Relaxed crystal structures

MnTe2 (Fd-3m), relaxed in r2SCAN:
{"group": "Fd-3m", "origin": 2, "cell": {"a": 11.033}, "sites": [["Mn", "16d", 0.5, 0.5, 0.5], ["Te", "32e", 0.2531, 0.2531, 0.2531]]}

MnTe2 (P-3m1), relaxed in r2SCAN:
{"group": "P-3m1", "cell": {"a": 3.949, "c": 6.063}, "sites": [["Mn", "1a", 0, 0, 0], ["Te", "2d", "1/3", "2/3", 0.2485]]}
